Relaxed surfaces of HfPa2O7 (R-3m)

Miller indices refer to the conventional cell with roughly a = 3.9 Å, c = 29.8 Å. A slab's termination, or an adsorbate's site, needn't be the most stable one. Unless it was free, the lattice is the bulk crystal's, which may come from another functional.

A (01-12) slab (4 Hf, 28 O and 8 Pa atoms), relaxed in r2SCAN:
40
Lattice="3.8157 0 0 0 10.3437 0 0 0 28.0576" pbc="T T F"
O 0 1.895 7.645
O 1.908 9.678 8.476
Pa 1.908 1.585 8.633
O 0 6.89 8.696
O 1.908 3.892 8.832
Hf 0 8.847 9.412
Pa 1.908 5.764 9.608
O 0 0.603 9.729
O 1.908 7.93 10.268
O 0 5.128 10.606
O 1.908 1.766 10.895
O 0 9.018 11.488
Pa 0 1.059 11.914
O 1.908 6.102 12.005
Hf 1.908 8.187 12.439
O 0 3.079 12.454
O 1.908 10.282 12.776
Pa 0 5.086 12.897
O 0 7.363 13.371
O 1.908 4.468 13.914
O 0 0.949 14.143
O 1.908 8.398 14.687
Pa 1.908 0.331 15.16
O 0 5.478 15.282
O 1.908 2.338 15.604
Hf 0 7.573 15.618
Pa 1.908 4.358 16.144
O 0 9.658 16.053
O 1.908 6.742 16.569
O 0 3.651 17.163
O 1.908 0.289 17.452
O 0 7.83 17.789
O 1.908 4.814 18.328
Pa 0 9.996 18.45
Hf 1.908 6.914 18.646
O 0 1.525 19.226
Pa 0 3.832 19.425
O 1.908 8.87 19.361
O 0 6.082 19.582
O 1.908 3.522 20.413

A (10-11) slab (8 Hf, 56 O and 16 Pa atoms), relaxed in r2SCAN:
80
Lattice="7.6315 0 0 -1.9079 10.1662 0 0 0 28.6403" pbc="T T F"
O -1.214 7.997 7.671
O 0.491 1.734 7.777
O 1.878 7.375 7.975
Hf -1.75 9.971 8.226
O 5.499 2.97 8.395
O 4.06 9.099 8.425
O 0.057 4.984 8.914
O 3.673 5.019 8.965
Pa 0.097 7.219 9.083
Pa 3.693 7.192 9.088
O -0.118 9.65 9.284
Pa -0.188 2.985 9.387
Pa 3.864 3.04 9.619
O 7.15 0.758 9.92
O 3.952 0.845 10.167
O 5.694 7.035 10.176
O 1.966 6.842 10.416
O 1.843 2.313 10.495
O 5.669 2.57 10.875
Hf 2.121 0.271 11.143
O 3.771 8.503 11.227
Hf 5.643 0.387 11.253
O 0.105 8.291 11.305
O 0.028 3.809 11.636
O 3.708 3.897 11.646
O -1.742 9.925 12.215
Pa 5.751 7.716 12.402
O 1.836 9.983 12.427
Pa 1.911 7.643 12.51
O 5.788 5.641 12.605
Pa 1.85 3.557 12.811
Pa 5.732 3.593 12.882
O 1.768 5.616 12.853
O 5.868 1.171 13.133
O 1.846 1.316 13.177
O 3.859 7.354 13.575
O -0.055 7.535 13.657
O 3.909 2.732 13.997
O -0.06 2.902 14.005
Hf 0.063 0.723 14.186
Hf 3.753 0.709 14.454
O 1.968 8.696 14.635
O 5.63 8.866 14.644
O 1.963 4.064 14.984
O 5.681 4.244 15.065
O 1.97 0.116 15.463
O 5.58 0.261 15.507
O 0.14 5.983 15.787
Pa 0.058 8.041 15.829
Pa 3.807 8.006 15.758
O 3.751 5.957 16.035
Pa -0.003 3.955 16.131
O 0.072 1.616 16.213
Pa 3.788 3.882 16.238
O 3.65 1.673 16.425
O 5.831 7.701 16.994
O 1.88 7.79 17.004
O 1.802 3.307 17.335
Hf 5.804 1.045 17.387
O 5.768 3.096 17.413
Hf 1.695 1.161 17.498
O 3.87 9.029 17.765
O 0.065 9.285 18.145
O -0.058 4.757 18.225
O 7.495 0.587 18.473
O 3.846 4.563 18.464
O 4.297 0.674 18.72
Pa 5.676 8.558 19.021
Pa 2.096 8.614 19.253
O 2.025 1.949 19.356
Pa 1.81 4.38 19.558
Pa 5.847 4.406 19.552
O 1.85 6.615 19.726
O 5.866 6.579 19.675
O 5.479 2.499 20.215
O 4.041 8.628 20.245
Hf 3.658 1.627 20.415
O 0.03 4.224 20.665
O 1.417 9.864 20.863
O 3.122 3.601 20.97
